Relaxed point defects in Hf5CN4 (R-3m)

Each is one defect in a periodic cell, named by the atoms that it adds and removes. Nearby atoms may have rearranged, and its site needn't be the most stable one. Unless it was free, the lattice is the bulk crystal's, which may come from another functional.

One N vacancy (C9Hf45N35), relaxed in r2SCAN:
89
Lattice="4.8311 8.3677 0 -9.6622 0 0 0 -1.8595 13.1122" pbc="T T T"
Hf -4.831 2.785 0.013
Hf -3.218 5.58 0.007
Hf 3.218 5.58 0.007
N -8.037 0.918 1.345
N -4.831 0.909 1.3
N -1.625 0.918 1.345
N -6.437 3.725 1.308
N -3.226 3.725 1.308
N 0 3.741 1.341
N -4.831 6.503 1.311
N -1.597 6.517 1.303
N 1.597 6.517 1.303
Hf 0 1.863 2.549
Hf -6.444 1.864 2.584
Hf -3.218 1.864 2.584
Hf -4.831 4.649 2.617
Hf -1.613 4.642 2.591
Hf 1.613 4.642 2.591
Hf -3.226 7.439 2.588
Hf 0 7.439 2.598
Hf 3.226 7.439 2.588
N -6.441 0.002 3.876
N -3.221 0.002 3.876
N 0 0.012 3.869
N -4.831 2.789 3.882
N -1.601 2.782 3.875
N 1.601 2.782 3.875
N -3.221 5.58 3.875
N 0 5.58 3.872
N 3.221 5.58 3.875
Hf 0 3.723 5.248
Hf -8.05 0.928 5.261
Hf -4.831 0.927 5.263
Hf -1.613 0.928 5.261
Hf -6.443 3.722 5.262
Hf -3.219 3.722 5.262
Hf -4.831 6.502 5.27
Hf -1.612 6.506 5.255
Hf 1.612 6.506 5.255
C -8.057 -0.926 6.555
C -4.831 -0.929 6.553
C -1.606 -0.926 6.555
C -6.439 1.86 6.555
C -3.223 1.86 6.555
C 0 1.855 6.554
C -4.831 4.644 6.563
C -1.611 4.647 6.559
C 1.611 4.647 6.559
Hf 0 5.578 7.829
Hf -6.45 -0.002 7.857
Hf -3.212 -0.002 7.857
Hf 0 -0.001 7.886
Hf -4.831 2.789 7.852
Hf -1.604 2.782 7.854
Hf 1.604 2.782 7.854
Hf -3.223 5.588 7.855
Hf 3.223 5.588 7.855
N -8.03 0.943 9.2
N -4.831 0.939 9.249
N -1.632 0.943 9.2
N -6.435 3.715 9.248
N -3.227 3.715 9.248
N 0 3.726 9.236
N -4.831 6.479 9.203
N -1.605 6.503 9.239
N 1.605 6.503 9.239
Hf -8.069 -0.918 10.533
Hf -4.831 -0.927 10.508
Hf -1.594 -0.918 10.533
Hf -6.481 1.837 10.535
Hf -3.181 1.837 10.535
Hf 0 1.838 10.534
Hf -1.613 4.646 10.512
Hf 1.613 4.646 10.512
Hf -4.831 4.694 10.535
N -6.395 0 11.802
N -3.268 0 11.802
N -4.831 2.788 11.784
N -1.63 2.826 11.801
N 1.63 2.826 11.801
N -3.2 5.542 11.803
N 3.2 5.542 11.803
N 0 5.581 11.81
Hf -6.472 -1.84 13.099
Hf -3.19 -1.84 13.099
Hf 0 -1.845 13.105
Hf -1.602 0.924 13.105
Hf 1.602 0.924 13.105
Hf 0 3.684 13.098
